Relaxed crystal structures

KAcSn2O6 (R32), relaxed in r2SCAN:
{"group": "R32", "cell": {"a": 5.785, "c": 14.036}, "sites": [["K", "3a", 0, 0, 0], ["Ac", "3b", 0, 0, 0.5], ["Sn", "6c", 0, 0, 0.2499], ["O", "9d", 0.535, 0, 0], ["O", "9e", 0.4438, 0, 0.5]]}

KAcSn2O6 (I-42m), relaxed in r2SCAN:
{"group": "I-42m", "cell": {"a": 5.729, "c": 8.259}, "sites": [["Ac", "2a", 0, 0, 0], ["K", "2b", 0, 0, 0.5], ["Sn", "4d", 0, 0.5, 0.25], ["O", "4c", 0, 0.5, 0], ["O", "8i", 0.2088, 0.2088, 0.2384]]}

RbAcSn2O6 (Cm), relaxed in r2SCAN:
{"group": "Cm", "cell": {"a": 8.163, "b": 8.16, "c": 5.817, "beta": 134.54}, "sites": [["Rb", "2a", 0, 0, 0], ["Ac", "2a", 0.4968, 0, 0.9999], ["Sn", "4b", 0.0001, 0.25, 0.4999], ["O", "2a", 0.5249, 0, 0.4788], ["O", "2a", 0.9422, 0, 0.4583], ["O", "4b", 0.2543, 0.2426, 0.9999], ["O", "4b", 0.2662, 0.2138, 0.5314]]}

KAcSn2O6 (Cm), relaxed in r2SCAN:
{"group": "Cm", "cell": {"a": 8.118, "b": 8.108, "c": 5.777, "beta": 134.49}, "sites": [["K", "2a", 0, 0, 0], ["Ac", "2a", 0.4952, 0, -0.001], ["Sn", "4b", -0.0002, 0.25, 0.4995], ["O", "2a", 0.5389, 0, 0.5], ["O", "2a", 0.9378, 0, 0.4554], ["O", "4b", 0.2549, 0.2358, -0.0005], ["O", "4b", 0.2614, 0.2104, 0.5217]]}

Sn2O3 (R3m), relaxed in r2SCAN:
{"group": "R3m", "cell": {"a": 5.811, "c": 7.125}, "sites": [["Sn", "3a", 0, 0, 0], ["Sn", "3a", 0, 0, 0.435], ["O", "9b", 0.1523, 0.8477, 0.2251]]}

KSnO2F (P4/mmm), relaxed in r2SCAN:
{"group": "P4/mmm", "cell": {"a": 3.989, "c": 4.322}, "sites": [["K", "1d", 0.5, 0.5, 0.5], ["Sn", "1a", 0, 0, 0], ["O", "2f", 0, 0.5, 0], ["F", "1b", 0, 0, 0.5]]}

KSnO2F (Pmma), relaxed in r2SCAN:
{"group": "Pmma", "cell": {"a": 5.941, "b": 3.877, "c": 5.97}, "sites": [["Sn", "2e", 0.25, 0, 0.2797], ["F", "2a", 0, 0, 0], ["O", "2c", 0, 0, 0.5], ["O", "2f", 0.25, 0.5, 0.2131], ["K", "2f", 0.25, 0.5, 0.7618]]}

PbSnO3 (R3c), relaxed in PBEsol:
{"group": "R3c", "cell": {"a": 5.783, "c": 14.103}, "sites": [["Pb", "6a", 0, 0, 0.283], ["Sn", "6a", 0, 0, 0.0183], ["O", "18b", 0.1176, 0.3486, 0.0908]]}
